Crystal record: Hf4CP4 (I4/mmm)

The formula and the starting structure were drawn at random, so another structure may well be more stable.

Method
Structure relaxed by PBEsol in the program Quantum ESPRESSO. Relaxed separately: the machine-learned potential PET-OMat-S+D3(BJ).

Computing times, on virtual CPUs of a shared server
Method | k-points | One run
PBEsol (Quantum ESPRESSO) | 6×6×6 | 2.6 min on 8 CPUs
PET-OMat-S+D3(BJ) | n/a | under 1 s on 1 CPU
One run is the wall time to compute the 9-atom cell from scratch, at fixed geometry with those k-points, plus any analysis of its bands, orbitals and charges, which differs between methods.

The formation energy's elemental references include diamond-cubic C and orthorhombic P.

Properties
Formation energy (eV/atom): PBEsol gives −0.498, PET-OMat-S+D3(BJ) gives −0.481
Volume per atom (Å³): PBEsol gives 23.30, PET-OMat-S+D3(BJ) gives 23.10
Highest TO phonon at Γ (cm⁻¹): PET-OMat-S+D3(BJ) gives 411

It has no band gap in PBEsol.

Stability
At 0 K, PET-OMat-S+D3(BJ) finds it unstable, with imaginary vibration in a supercell of 36 atoms (down to 39i cm⁻¹).

Structure
The crystal is tetragonal (I4/mmm). Its primitive cell in POSCAR format:
Hf4CP4
1.0
0 -4.5548 0
-4.5548 0 0
2.2774 -2.2774 -10.1086
C P Hf
1 4 4
Direct
0.5 0.5 0
0.9245 0.0755 0.1511
0.0755 0.9245 0.8489
0.75 0.75 0.5
0.25 0.25 0.5
0 0.5 0
0.5 0 0
0.8 0.2 0.4
0.2 0.8 0.6